Relaxed surfaces of GaVO4 (I-43d)

Miller indices refer to the conventional cell with roughly a = 11.1 Å. A slab's termination, or an adsorbate's site, needn't be the most stable one. Unless it was free, the lattice is the bulk crystal's, which may come from another functional.

A (110) slab (12 Ga, 48 O and 12 V atoms), relaxed in r2SCAN:
72
Lattice="9.5922 0 0 -3.1974 9.0436 0 0 0 31.5706" pbc="T T F"
O 4.926 3.189 7.516
O 3.642 6.736 8.862
V 5.275 2.843 9.013
O 6.864 1.984 9.105
O 1.025 6.001 9.557
O 3.98 1.896 9.695
O 5.465 4.303 9.964
Ga 4.857 5.965 9.999
V 2.315 6.806 9.999
Ga 8.165 2.161 10.23
O 6.231 7.094 10.431
O -1.066 8.725 10.453
O 1.922 8.373 10.604
Ga 3.753 0.505 10.802
O 9.189 0.824 10.773
O -0.943 3.659 11.071
V -2.621 8.48 11.072
O 3.331 5.898 11.276
O 3.785 1.05 12.58
V -0.59 4.091 12.702
O -2.47 8.271 12.749
O 1.041 4.56 12.848
Ga 2.781 5.137 12.844
O -1.604 5.381 13.12
O 3.845 3.731 13.257
O -0.949 2.739 13.678
V 4.139 2.152 13.818
Ga -2.204 6.906 13.923
O 3.049 6.481 14.063
O 4.448 8.928 14.184
O 5.783 2.085 14.274
Ga 7.512 1.654 14.647
O 5.775 6.544 14.692
V 4.28 7.362 14.841
O -0.925 7.476 15.083
O 3.134 1.831 15.164
O 7.93 1.831 16.406
O 3.871 7.476 16.488
V -0.516 7.362 16.729
Ga 2.716 1.654 16.923
O 0.979 6.544 16.878
O 0.987 2.085 17.297
O -0.348 8.928 17.387
O -1.747 6.481 17.508
Ga 2.592 6.906 17.647
V -0.657 2.152 17.753
O 3.847 2.739 17.893
O -0.952 3.731 18.313
O 3.192 5.381 18.45
O 5.837 4.56 18.722
Ga 7.577 5.137 18.727
O 2.326 8.271 18.821
V 4.206 4.091 18.868
O 8.581 1.05 18.991
O -1.465 5.898 20.295
O 3.853 3.659 20.499
V 2.176 8.48 20.499
Ga 8.549 0.505 20.768
O 4.393 0.824 20.798
O -2.874 8.373 20.967
O 1.435 7.094 21.139
O 3.73 8.725 21.117
Ga 3.369 2.161 21.341
O 0.668 4.303 21.606
Ga 0.06 5.965 21.571
V 7.111 6.806 21.572
O 8.776 1.896 21.875
O 5.821 6.001 22.014
O 2.068 1.984 22.465
V 0.478 2.843 22.557
O -1.154 6.736 22.709
O 0.129 3.189 24.055

A (110) slab (18 Ga, 72 O and 18 V atoms), relaxed in r2SCAN:
108
Lattice="9.5922 0 0 -3.1974 9.0436 0 0 0 39.4026" pbc="T T F"
O 5.021 3.394 7.567
V 5.226 2.865 9.036
O 3.624 6.686 8.991
O 6.801 1.987 9.178
O 3.885 1.825 9.447
O 1.008 5.925 9.636
V 2.26 6.788 10.079
O 5.304 4.206 10.17
Ga 4.79 5.906 10.176
Ga 8.081 2.105 10.334
O -1.206 8.767 10.471
O 6.179 7.018 10.617
O 1.799 8.371 10.588
Ga 3.647 0.536 10.672
O 9.014 0.729 10.949
O -0.995 3.616 11.133
V -2.698 8.446 11.199
O 3.253 5.948 11.427
O 3.727 1.252 12.384
V -0.681 4.088 12.762
O 0.925 4.619 12.922
O -2.429 8.252 12.868
Ga 2.656 5.21 12.988
O -1.747 5.341 13.165
O 3.692 3.811 13.477
V 4.057 2.174 13.76
O 8.599 2.737 13.752
Ga -2.337 6.84 14.019
O 5.708 2.108 14.199
O 2.844 6.575 14.198
O 4.375 8.954 14.261
Ga 7.406 1.685 14.678
O 5.584 6.497 14.661
V 4.155 7.394 14.917
O 3.071 1.592 15.03
O -1.198 7.263 15.362
O 7.758 1.921 16.452
O 3.851 7.522 16.586
Ga 2.562 1.658 16.772
O 0.875 2.337 16.966
O 0.962 6.774 16.994
V -0.628 7.381 16.958
O -0.638 9.008 17.459
V -0.668 2.179 17.672
O 3.768 2.671 17.685
Ga 2.6 6.92 17.766
O -1.617 6.481 18.007
O 5.762 4.523 18.241
O 3.076 5.279 18.377
O -1.038 3.601 18.534
V 4.184 4.018 18.638
O 8.923 0.853 18.748
Ga 7.41 4.982 18.872
O 2.526 8.126 19.12
O 4.125 3.605 20.282
Ga 9.009 0.46 20.531
O 7.324 5.375 20.654
V 2.585 8.539 20.764
O -2.637 8.123 20.868
O 4.675 0.757 21.025
O 7.361 0.001 21.162
O -0.018 1.96 21.395
Ga 4.199 2.398 21.636
V -2.267 6.701 21.731
O 2.169 7.193 21.717
O 0.96 4.487 21.943
O 2.561 2.253 22.408
V 0.97 2.859 22.445
O -0.723 6.859 22.437
Ga 0.963 6.179 22.631
O 5.45 3.001 22.816
O 6.16 6.443 22.951
O 0.4 2.741 24.04
O 1.473 6.114 24.373
V 5.754 2.872 24.485
O 7.183 1.975 24.741
Ga 5.807 6.206 24.725
O 5.974 4.433 25.141
O 4.443 2.053 25.205
O 4.109 6.63 25.204
Ga -0.738 2.318 25.384
V 2.458 6.696 25.642
O 7 7.259 25.651
O 2.094 8.333 25.925
O -0.148 0.819 26.238
Ga 4.255 0.688 26.415
O 2.523 0.098 26.48
O -0.831 3.73 26.534
V -2.28 8.609 26.641
O 2.128 5.774 27.018
O 4.851 1.427 27.976
V -1.1 3.924 28.203
O -2.594 8.138 28.269
O 7.416 5.251 28.454
Ga 2.048 5.057 28.73
O 7.778 2.497 28.786
O 3.397 3.849 28.815
O 0.393 4.245 28.931
Ga 6.482 6.627 29.069
Ga 6.388 1.384 29.226
O 3.706 8.728 29.232
V 3.859 2.266 29.323
O 2.607 1.403 29.767
O 2.286 6.347 29.955
O 5.203 6.509 30.224
O 5.223 2.164 30.412
V 3.627 7.386 30.366
O 3.422 7.916 31.835

A (211) slab (18 Ga, 72 O and 18 V atoms), relaxed in r2SCAN with the first 62 atoms held:
108
Lattice="9.5922 0 0 0 15.664 0 0 0 29.8748" pbc="T T F"
Ga 2.398 10.769 11.495
Ga 7.194 12.727 11.495
O 7.63 10.968 11.666
O 2.834 12.528 11.666
O 4.433 2.007 11.802
O 9.229 5.825 11.802
O 7.131 2.689 11.935
O 2.335 5.143 11.935
Ga 8.793 1.958 12.06
Ga 3.997 5.874 12.06
V 8.793 9.79 12.06
V 3.997 13.706 12.06
O 0.736 10.512 12.191
O 5.532 12.984 12.191
O 3.608 9.741 12.385
O 8.404 13.755 12.385
O 0.41 3.243 12.505
O 5.207 4.589 12.505
V 5.595 2.937 12.625
V 0.799 4.895 12.625
O 8.809 0.673 13.349
O 4.013 7.159 13.349
O 8.404 9.068 13.551
O 3.608 14.428 13.551
V 3.997 8.811 13.756
V 8.793 14.685 13.756
O 5.612 2.463 14.26
O 0.816 5.369 14.26
O 5.532 9.285 14.316
O 0.736 14.211 14.316
Ga 7.194 8.811 14.886
Ga 2.398 14.685 14.886
O 2.834 9.059 14.973
O 7.63 14.437 14.973
O 2.414 0.78 15.354
O 7.21 7.052 15.354
Ga 5.595 2.937 16.017
Ga 0.799 4.895 16.017
O 1.235 3.136 16.188
O 6.031 4.696 16.188
O 7.63 9.839 16.324
O 2.834 13.657 16.324
O 0.736 10.521 16.457
O 5.532 12.975 16.457
V 2.398 1.958 16.582
V 7.194 5.874 16.582
Ga 2.398 9.79 16.582
Ga 7.194 13.706 16.582
O 3.933 2.68 16.712
O 8.73 5.152 16.712
O 6.805 1.909 16.907
O 2.009 5.923 16.907
O 3.608 11.075 17.027
O 8.404 12.421 17.027
V 8.793 10.769 17.147
V 3.997 12.727 17.147
O 2.414 8.505 17.871
O 7.21 14.991 17.871
O 2.009 1.236 18.073
O 6.805 6.596 18.073
V 7.194 0.979 18.278
V 2.398 6.853 18.278
O 3.442 10.176 7.131
O 8.238 13.32 7.131
O 0.808 9.582 7.756
O 6.294 11.256 7.844
O 1.498 12.24 7.844
O 5.604 13.914 7.756
O 0.164 1.846 7.939
O 4.961 5.986 7.939
Ga 5.04 10.02 7.858
Ga 0.244 13.476 7.858
V 1.998 10.57 8.095
V 6.794 12.926 8.095
O 5.552 8.56 8.712
O 0.756 14.936 8.712
V 0.714 0.971 9.129
V 5.51 6.861 9.129
O 2.383 1.563 9.523
O 7.179 6.269 9.523
O 2.491 10.358 9.758
O 7.287 13.138 9.758
O 9.321 1.176 10.542
O 4.525 6.656 10.542
Ga 3.568 0.975 10.633
Ga 8.364 6.857 10.633
O 8.806 8.569 10.843
O 4.01 14.927 10.843
O 8.788 10.28 18.798
O 3.992 13.216 18.798
O 8.791 1.424 19.004
O 3.995 6.408 19.004
Ga 0.7 0.571 19.092
Ga 5.496 7.261 19.092
O 6.074 1.195 19.385
O 1.278 6.637 19.385
O 5.962 8.722 19.954
O 1.166 14.774 19.954
Ga 8.948 10.87 20.475
Ga 4.152 12.626 20.475
O 5.438 11.455 20.653
O 0.641 12.041 20.653
V 6.091 9.914 21.233
V 1.295 13.582 21.233
O 7.801 10.226 21.635
O 3.005 13.27 21.635
O 5.353 9.42 22.53
O 0.557 14.076 22.53
